Relaxed structures: MgZrSb

Films of MgZrSb with (001) faces were cut to different thicknesses. Each has the bulk's composition, and bare surfaces. Indices refer to the conventional cell of the ordered crystal (I4/mmm). The in-plane lattice was held at the bulk's, and all atoms relaxed.

MgZrSb (I4/mmm), relaxed in PBEsol:
{"group": "I4/mmm", "cell": {"a": 4.314, "c": 14.72}, "sites": [["Mg", "4e", 0, 0, 0.1603], ["Sb", "4e", 0, 0, 0.3556], ["Zr", "4c", 0, 0.5, 0]]}

The (001) surface of MgZrSb (I4/mmm), 7.4 Å film, relaxed in r2SCAN:
6
Lattice="4.3633 0 0 0 4.3633 0 0 0 17.7159" pbc="T T F"
Sb 0 0 6.638
Mg 2.182 2.182 6.582
Zr 2.182 0 8.858
Zr 0 2.182 8.858
Sb 0 0 11.078
Mg 2.182 2.182 11.134

The (001) surface of MgZrSb (I4/mmm), 7.4 Å film, relaxed in PBEsol:
6
Lattice="4.3144 0 0 0 4.3144 0 0 0 17.7159" pbc="T T F"
Mg 2.157 2.157 6.59
Sb 0 0 6.657
Zr 2.157 0 8.858
Zr 0 2.157 8.858
Sb 0 0 11.059
Mg 2.157 2.157 11.126

The (001) surface of MgZrSb (I4/mmm), 14.7 Å film, relaxed in r2SCAN:
12
Lattice="4.3633 0 0 0 4.3633 0 0 0 25.0738" pbc="T T F"
Mg 2.182 2.182 6.55
Sb 0 0 6.605
Zr 2.182 0 8.832
Zr 0 2.182 8.832
Sb 0 0 10.964
Mg 2.182 2.182 11.225
Mg 0 0 13.848
Sb 2.182 2.182 14.11
Zr 2.182 0 16.242
Zr 0 2.182 16.242
Mg 0 0 18.524
Sb 2.182 2.182 18.469

The (001) surface of MgZrSb (I4/mmm), 14.7 Å film, relaxed in PBEsol:
12
Lattice="4.3144 0 0 0 4.3144 0 0 0 25.0738" pbc="T T F"
Mg 2.157 2.157 6.583
Sb 0 0 6.652
Zr 2.157 0 8.86
Zr 0 2.157 8.86
Sb 0 0 10.976
Mg 2.157 2.157 11.227
Mg 0 0 13.847
Sb 2.157 2.157 14.097
Zr 2.157 0 16.213
Zr 0 2.157 16.213
Sb 2.157 2.157 18.422
Mg 0 0 18.491

The (001) surface of MgZrSb (I4/mmm), 22.1 Å film, relaxed in r2SCAN:
18
Lattice="4.3633 0 0 0 4.3633 0 0 0 32.4317" pbc="T T F"
Mg 2.182 2.182 6.519
Sb 0 0 6.573
Zr 2.182 0 8.799
Zr 0 2.182 8.799
Sb 0 0 10.932
Mg 2.182 2.182 11.193
Mg 0 0 13.82
Sb 2.182 2.182 14.078
Zr 2.182 0 16.216
Zr 0 2.182 16.216
Sb 2.182 2.182 18.354
Mg 0 0 18.611
Mg 2.182 2.182 21.239
Sb 0 0 21.5
Zr 2.182 0 23.632
Zr 0 2.182 23.632
Sb 0 0 25.859
Mg 2.182 2.182 25.913

The (001) surface of MgZrSb (I4/mmm), 22.1 Å film, relaxed in PBEsol:
18
Lattice="4.3144 0 0 0 4.3144 0 0 0 32.4317" pbc="T T F"
Sb 0 0 6.645
Mg 2.157 2.157 6.578
Zr 2.157 0 8.854
Zr 0 2.157 8.854
Sb 0 0 10.97
Mg 2.157 2.157 11.219
Mg 0 0 13.843
Sb 2.157 2.157 14.094
Zr 2.157 0 16.216
Zr 0 2.157 16.216
Sb 2.157 2.157 18.338
Mg 0 0 18.589
Mg 2.157 2.157 21.213
Sb 0 0 21.462
Zr 2.157 0 23.578
Zr 0 2.157 23.578
Sb 0 0 25.787
Mg 2.157 2.157 25.854
